Relaxed surfaces of NaFeMn2O6 (C2/m)

Miller indices refer to the conventional cell with roughly a = 5.0 Å, b = 8.7 Å, c = 5.8 Å, beta = 106.7°. A slab's termination, or an adsorbate's site, needn't be the most stable one. Unless it was free, the lattice is the bulk crystal's, which may come from another functional.

A (001) slab (4 Fe, 8 Mn, 4 Na and 24 O atoms, net moment 4 μB), relaxed in r2SCAN+U:
40
Lattice="5.0325 0 0 0 8.6454 0 0 0 26.1021" pbc="T T F"
Na 0.864 0 7.704
O 1.622 1.46 9.25
O 4.155 2.774 9.225
O 1.785 4.323 9.194
O 4.155 5.871 9.225
O 1.622 7.185 9.25
O 4.269 0 9.27
Fe 5.03 4.323 10.095
Mn 2.519 2.883 10.19
Mn 2.519 5.762 10.19
Fe 2.505 0 10.348
Mn 5.025 1.457 10.27
Mn 5.025 7.189 10.27
O 0.892 2.86 11.19
O 3.266 4.323 11.171
O 0.892 5.785 11.19
O 0.73 0 11.284
O 3.404 1.516 11.252
O 3.404 7.13 11.252
Na 1.644 4.323 12.983
Na 4.242 0 13.119
O 0.124 4.323 14.819
O 2.62 0 14.932
O 4.994 1.463 14.912
O 2.482 2.807 14.85
O 2.482 5.838 14.85
O 4.994 7.183 14.912
Mn 0.861 2.866 15.832
Fe 3.381 4.323 15.754
Mn 0.861 5.779 15.832
Mn 3.368 1.439 15.912
Mn 3.368 7.206 15.912
Fe 0.856 0 16.007
O 1.617 4.323 16.832
O 4.101 0 16.908
O 1.731 1.549 16.877
O 4.265 2.863 16.853
O 4.265 5.783 16.853
O 1.731 7.097 16.877
Na 5.022 4.323 18.398

A (131) slab (5 Fe, 10 Mn, 5 Na and 30 O atoms, net moment 5 μB), relaxed in r2SCAN+U:
50
Lattice="7.1579 0 0 -3.5107 7.9588 0 0 0 23.9438" pbc="T T F"
O 3.091 0.786 7.338
O 1.985 3.261 7.513
O 0.849 5.835 7.469
Na 4.286 2.867 7.706
Fe -0.697 6.886 7.721
Mn 1.519 1.502 7.811
O -0.262 2.311 7.826
Mn 0.394 4.141 7.814
O -1.418 4.839 7.93
O -2.597 7.635 7.935
O 1.493 1.407 9.637
O 0.292 4.178 9.633
O -0.877 6.733 9.694
Fe -0.4 2.196 9.774
Mn -1.474 4.924 9.807
Na 1.569 6.211 9.83
Mn -2.615 7.54 9.802
O 5.043 3.133 10.039
O 3.975 5.746 9.958
O 6.28 0.283 10.068
O -1.426 4.843 11.743
O -2.635 7.64 11.729
O -0.32 2.207 11.792
Mn 6.287 0.393 11.98
Na 2.124 1.725 11.972
Mn 5.118 3.057 11.964
Fe 3.947 5.705 11.972
O 4.567 1.243 12.152
O 3.372 3.769 12.215
O 2.162 6.567 12.201
O 6.362 0.317 13.905
O 5.125 3.167 13.876
O 3.919 5.663 13.985
Mn 3.351 3.87 14.142
Na -0.833 5.199 14.113
Mn 2.211 6.486 14.136
Fe 4.647 1.255 14.17
O 1.613 4.676 14.25
O 2.754 2.043 14.307
O 0.444 7.231 14.311
O 3.334 3.774 16.009
O 2.154 6.57 16.014
O 4.509 1.139 16.117
Mn 2.728 1.949 16.133
Mn 0.343 7.268 16.13
Na -0.039 0.583 16.238
Fe 1.434 4.523 16.223
O 2.263 0.19 16.431
O -0.112 5.574 16.475
O 1.156 2.664 16.605

A (10-1) slab (5 Fe, 10 Mn, 5 Na and 30 O atoms, net moment 5 μB), relaxed in r2SCAN+U:
50
Lattice="6.571 0 0 0 8.6454 0 0 0 23.9735" pbc="T T F"
O 5.344 2.805 7.35
O 5.344 5.84 7.35
O 5.298 0 7.653
Na 3.327 4.323 7.657
O 1.14 0 7.802
Mn 6.436 1.44 7.803
Fe 6.389 4.323 7.78
Mn 6.436 7.206 7.803
O 1.262 2.849 7.934
O 1.262 5.797 7.934
O 6.546 1.491 9.628
O 6.546 7.154 9.628
Fe 1.382 0 9.753
Mn 1.308 2.886 9.811
O 0.046 4.323 9.755
Mn 1.308 5.759 9.811
Na 4.59 0 9.91
O 2.539 4.323 9.931
O 2.622 1.504 10.077
O 2.622 7.142 10.077
O 1.28 2.834 11.726
O 1.28 5.811 11.726
O 1.352 0 11.833
Mn 2.581 1.45 11.987
Fe 2.581 4.323 11.987
Na 5.866 4.323 11.987
Mn 2.581 7.195 11.987
O 3.81 0 12.14
O 3.882 2.834 12.247
O 3.882 5.811 12.247
O 2.54 1.504 13.897
O 2.54 7.142 13.897
O 2.622 4.323 14.042
Na 0.571 0 14.064
Fe 3.78 0 14.221
Mn 3.854 2.886 14.162
O 5.116 4.323 14.219
Mn 3.854 5.759 14.162
O 5.187 1.491 14.345
O 5.187 7.154 14.345
O 3.9 2.849 16.039
O 3.9 5.797 16.039
O 4.022 0 16.171
Mn 5.297 1.44 16.17
Fe 5.343 4.323 16.194
Mn 5.297 7.206 16.17
O 6.434 0 16.321
Na 1.835 4.323 16.316
O 6.388 2.805 16.624
O 6.388 5.84 16.624

A (13-1) slab (5 Fe, 10 Mn, 5 Na and 30 O atoms, net moment 5 μB), relaxed in r2SCAN+U:
50
Lattice="6.571 0 0 2.6997 7.7898 0 0 0 26.6741" pbc="T T F"
O 3.939 7.769 7.409
O 5.256 4.859 7.456
O 6.692 2.509 7.573
Fe 4.313 6.184 8.334
Mn 6.865 0.977 8.499
Mn 5.498 3.482 8.524
O 5.346 1.791 9.502
O 4.076 4.333 9.648
O 2.88 7.087 9.553
O 1.422 1.432 9.888
O 6.557 4.109 9.886
O 5.393 6.622 9.961
Na 7.646 6.087 10.087
Na 3.295 2.451 10.905
Mn 5.205 4.979 10.933
Mn 4.056 7.597 10.91
Fe 6.496 2.34 10.961
O 3.945 5.996 11.937
O 6.644 0.675 12.059
O 5.232 3.43 12.052
O 2.562 0.506 12.233
O 6.597 5.561 12.229
O 1.292 3.01 12.32
Mn 1.303 1.409 13.346
Mn 6.558 3.99 13.328
Fe 5.281 6.594 13.337
Na 8.566 6.594 13.337
O 6.569 2.389 14.354
O 5.3 4.893 14.441
O 3.964 7.628 14.445
O 2.629 1.969 14.622
O 7.788 4.725 14.615
O 6.616 7.193 14.738
Mn 2.657 0.42 15.741
Fe 1.365 3.059 15.713
Na 4.567 2.948 15.769
Mn 6.505 5.592 15.764
Na 2.915 7.101 16.587
O 5.168 6.567 16.713
O 1.304 1.29 16.788
O 6.439 3.968 16.786
O 3.785 1.066 17.026
O 7.681 6.102 17.121
O 2.516 3.608 17.172
Mn 2.364 1.917 18.151
Mn 7.567 4.422 18.175
Fe 6.248 7.005 18.34
O 1.169 2.89 19.101
O 2.605 0.54 19.218
O 6.622 5.42 19.265

A (130) slab (5 Fe, 10 Mn, 5 Na and 30 O atoms, net moment 6 μB), relaxed in r2SCAN+U with the first 20 atoms held:
50
Lattice="5.881 0 0 2.134 8.4329 0 0 0 26.6849" pbc="T T F"
Fe 5.881 2.216 11.122
Mn 6.592 5.031 11.128
Mn 7.304 7.834 11.115
O 5.892 6.715 11.734
O 5.181 3.955 11.819
O 4.419 0.993 11.852
Na 2.229 0.143 12.359
O 1.411 4.765 12.899
O 2.173 7.727 12.866
O 0.7 2.005 12.983
Mn 5.17 0.886 13.603
Mn 5.881 3.689 13.589
Fe 6.592 6.504 13.596
O 4.47 2.57 14.209
O 5.13 5.281 14.326
O 5.892 8.243 14.293
Na 2.94 4.432 14.833
O 6.632 3.582 15.34
O 5.869 0.62 15.373
O 7.292 6.293 15.458
O 2.706 7.666 7.828
O 1.353 1.893 8.001
O 2.112 4.584 8.017
Na 2.659 0.039 8.179
Fe 1.678 6.31 8.642
Mn 5.901 0.763 8.669
Mn 6.761 3.497 8.729
O 5.193 2.468 9.274
O 5.914 5.137 9.364
O 6.611 8.052 9.353
Na 3.723 4.271 9.911
O 1.519 3.42 10.444
O 0.737 0.465 10.487
O 2.164 6.146 10.546
Fe 5.244 2.354 16.067
Mn 5.884 5.194 16.081
Mn 6.59 7.964 16.067
O 5.165 6.86 16.673
O 3.675 1.147 16.759
O 4.445 4.105 16.757
Na 1.474 0.246 17.39
O 6.54 4.969 17.831
O 7.299 7.854 17.83
O 5.838 2.149 17.922
Mn 4.32 1.095 18.472
Mn 5.049 3.868 18.479
Fe 5.81 6.66 18.568
O 3.826 2.687 19.166
O 5.274 8.337 19.185
O 4.685 5.4 19.34

A (20-1) slab (5 Fe, 10 Mn, 5 Na and 30 O atoms, net moment 8 μB), relaxed in r2SCAN+U with the first 20 atoms held:
50
Lattice="7.1579 0 0 -1.937 6.8909 0 0 0 26.7486" pbc="T T F"
Mn 1.475 0.7 11.142
Fe 3.211 2.991 11.142
Mn 4.946 5.281 11.142
O -0.461 5.773 11.721
O 3.199 1.13 11.875
O 4.999 3.505 11.875
Na 5.634 1.154 12.386
O 0.912 1.179 12.897
O 4.333 5.694 12.897
O 2.635 3.427 13.051
Mn 2.636 1.609 13.63
Mn 4.386 3.918 13.63
Fe -1.037 6.209 13.63
O 4.387 2.1 14.209
O -1.048 4.348 14.363
O 0.752 6.724 14.363
Na 1.387 4.372 14.874
O 2.022 2.021 15.385
O 3.822 4.397 15.385
O -1.612 6.645 15.539
O 0.425 1.347 7.874
O 4.039 6.117 7.874
O 2.095 3.836 7.961
Na 5.32 1.392 8.082
Mn 2.006 2.098 8.614
Mn 3.744 4.392 8.614
Fe -1.594 6.631 8.661
O 3.802 2.543 9.175
O 2.059 0.218 9.341
O 5.568 4.85 9.341
Na 0.827 4.796 9.996
O 6.875 0.215 10.547
O 1.408 2.471 10.502
O 3.223 4.867 10.502
Mn 2.062 0.234 16.119
Fe 3.766 2.57 16.135
Mn 5.554 4.842 16.119
O 0.163 5.3 16.668
O 3.811 0.655 16.84
O 5.622 3.045 16.84
Na 6.289 0.659 17.463
O 1.51 0.652 17.878
O 5.002 5.261 17.878
O 3.255 2.957 17.993
Mn 3.307 1.116 18.543
Mn 5.042 3.405 18.543
Fe -0.286 5.64 18.609
O 4.953 1.671 19.146
O -0.663 4.022 19.401
O 1.169 6.441 19.401

A (100) slab (5 Fe, 10 Mn, 5 Na and 30 O atoms, net moment 5 μB), relaxed in r2SCAN+U:
50
Lattice="5.881 0 0 0 8.6454 0 0 0 26.7459" pbc="T T F"
O 5 2.744 7.413
O 5 5.902 7.413
O 4.694 0 7.641
Fe 5.353 4.323 8.36
Mn 5.433 1.447 8.503
Mn 5.433 7.199 8.503
Na 2.711 0 8.95
O 0.533 0 9.394
O 0.457 2.854 9.553
O 0.457 5.792 9.553
O 4.25 1.481 9.898
O 4.25 7.164 9.898
O 4.206 4.323 9.994
Na 2.056 4.323 10.845
Mn 5.069 2.891 10.928
Mn 5.069 5.754 10.928
Fe 5.202 0 10.962
O 5.856 4.323 11.878
O 5.84 1.511 12.048
O 5.84 7.134 12.048
O 3.711 2.831 12.277
O 3.711 5.814 12.277
O 3.695 0 12.394
Na 1.518 0 13.373
Mn 4.458 1.455 13.373
Fe 4.458 4.323 13.373
Mn 4.458 7.19 13.373
O 5.222 0 14.352
O 5.206 2.831 14.469
O 5.206 5.814 14.469
O 3.077 1.511 14.698
O 3.077 7.134 14.698
O 3.061 4.323 14.868
Fe 3.714 0 15.784
Mn 3.848 2.891 15.818
Mn 3.848 5.754 15.818
Na 0.979 4.323 15.901
O 4.666 1.481 16.848
O 4.711 4.323 16.752
O 4.666 7.164 16.848
O 2.579 2.854 17.193
O 2.579 5.792 17.193
O 2.502 0 17.352
Na 0.325 0 17.796
Mn 3.484 1.447 18.243
Mn 3.484 7.199 18.243
Fe 3.564 4.323 18.386
O 4.223 0 19.105
O 3.917 2.744 19.333
O 3.917 5.902 19.333

A (13-2) slab (6 Fe, 12 Mn, 6 Na and 36 O atoms, net moment 8 μB), relaxed in r2SCAN+U with the first 27 atoms held:
60
Lattice="7.1579 0 0 1.7102 8.529 0 0 0 27.4816" pbc="T T F"
O 6.097 2.507 11.43
O 6.709 5.23 11.531
O 7.22 8.034 11.462
Na 2.497 7.599 11.731
O 3.733 1.44 11.931
O 4.345 4.162 12.031
O 4.932 7.164 11.999
Fe 5.521 1.048 12.736
Mn 6.096 3.894 12.741
Mn 6.656 6.731 12.73
O 8.407 6.462 13.44
O 0.152 0.655 13.541
O 7.82 3.46 13.472
Na 3.097 3.025 13.741
O 6.043 5.395 13.941
O 5.533 2.59 14.01
O 6.656 8.117 14.041
Mn 7.257 2.156 14.74
Fe 7.831 5.002 14.746
Mn 8.406 7.848 14.751
O 1.849 1.887 15.45
O 2.972 7.415 15.482
O 2.462 4.61 15.551
Na 5.408 6.979 15.751
O 6.643 0.82 15.951
O 7.843 6.544 16.02
O 7.256 3.543 16.051
O 2.56 0.19 7.537
O 2.747 3.088 7.512
O 3.515 6.024 7.49
Na 6.555 8.329 7.698
Fe 2.657 1.676 8.646
Mn 3.163 4.541 8.618
Mn 3.85 7.313 8.666
O 5.533 7.088 9.403
O 4.436 1.276 9.495
O 5.048 4.048 9.503
O 3.13 6.043 9.914
O 2.038 0.266 9.985
O 2.628 3.162 9.952
Na 7.526 3.669 10.099
Mn 4.376 2.79 10.692
Fe 4.887 5.585 10.713
Mn 5.484 8.494 10.747
Fe 1.336 0.426 16.732
Mn 1.857 3.299 16.78
Mn 2.398 6.104 16.783
Na 5.764 2.392 17.411
O 4.092 5.82 17.55
O 3.024 0.066 17.642
O 3.529 2.904 17.601
O 1.725 4.772 17.945
O 1.199 2 18.029
O 2.344 7.535 18.035
Mn 2.765 1.575 18.897
Mn 3.947 7.289 18.874
Fe 3.374 4.442 18.976
O 2.324 0.211 19.978
O 3.114 2.918 20.017
O 3.733 5.927 20.004

A (111) slab (8 Fe, 16 Mn, 8 Na and 48 O atoms, net moment 8 μB), relaxed in r2SCAN+U:
80
Lattice="8.7547 0 0 3.8485 9.2335 0 0 0 26.9644" pbc="T T F"
O 4.19 6.814 6.965
Fe 3.791 5.137 7.612
O 8.772 0.281 7.771
O 10.631 4.969 7.846
O 3.821 3.338 8.246
Mn 3.727 7.838 8.367
O 8.891 3.015 8.631
Mn 2.016 3.212 8.648
O 10.683 7.672 8.683
Na 4.59 1.32 9.077
O 1.984 1.478 9.247
Mn 8.846 1.265 9.335
O 3.746 6.073 9.331
Mn 10.621 5.951 9.472
O 6.874 1.256 9.713
O 8.746 5.927 9.73
O 3.941 8.736 10.08
O 1.936 4.164 10.199
Fe 8.599 4.036 10.294
Fe 10.743 8.651 10.464
Na 4.305 4.256 10.627
Na 6.124 8.763 10.709
O 6.676 3.913 10.772
O 8.648 8.57 10.767
O 8.69 2.206 11.13
O 10.584 6.798 11.192
Mn 6.848 2.105 11.419
Mn 8.71 6.741 11.432
O 4.922 1.97 11.652
O 6.828 6.619 11.717
O 6.779 0.355 12.218
O 8.665 4.973 12.151
Mn 4.899 0.217 12.454
Mn 6.815 4.837 12.452
O 3.014 0.156 12.783
O 4.927 4.785 12.78
O 6.9 3.046 13.096
O 8.815 7.67 13.113
Fe 4.903 2.906 13.447
Na 9.336 2.942 13.375
Fe 6.834 7.528 13.518
Na 11.155 7.492 13.59
O 2.921 2.764 13.852
O 4.837 7.388 13.869
O 4.875 1.044 14.182
O 6.81 5.649 14.185
Mn 2.989 0.984 14.51
Mn 4.922 5.597 14.512
O 1.109 0.845 14.747
O 3.071 5.461 14.813
O 4.908 3.815 15.247
O 6.815 8.464 15.312
Mn 3.027 3.693 15.533
Mn 4.889 8.329 15.546
O 9.907 3.636 15.773
O 11.802 8.228 15.834
O 3.089 1.864 16.197
O 5.061 6.521 16.193
Na 5.613 1.671 16.256
Na 7.432 6.178 16.338
Fe 0.993 1.783 16.5
Fe 3.138 6.398 16.671
O 9.801 6.27 16.765
O 7.796 1.698 16.884
O 2.991 4.507 17.235
O 4.862 9.178 17.252
Mn 9.87 4.483 17.492
O 7.991 4.361 17.633
Mn 11.645 9.169 17.629
O 9.753 8.956 17.717
Na 7.147 9.114 17.887
O 9.809 2.762 18.281
Mn 9.721 7.222 18.316
O 11.6 7.418 18.334
Mn 8.01 2.596 18.598
O 7.915 7.096 18.719
O 9.86 5.465 19.119
O 7.871 0.919 19.193
Fe 7.946 5.297 19.352
O 7.546 3.62 20
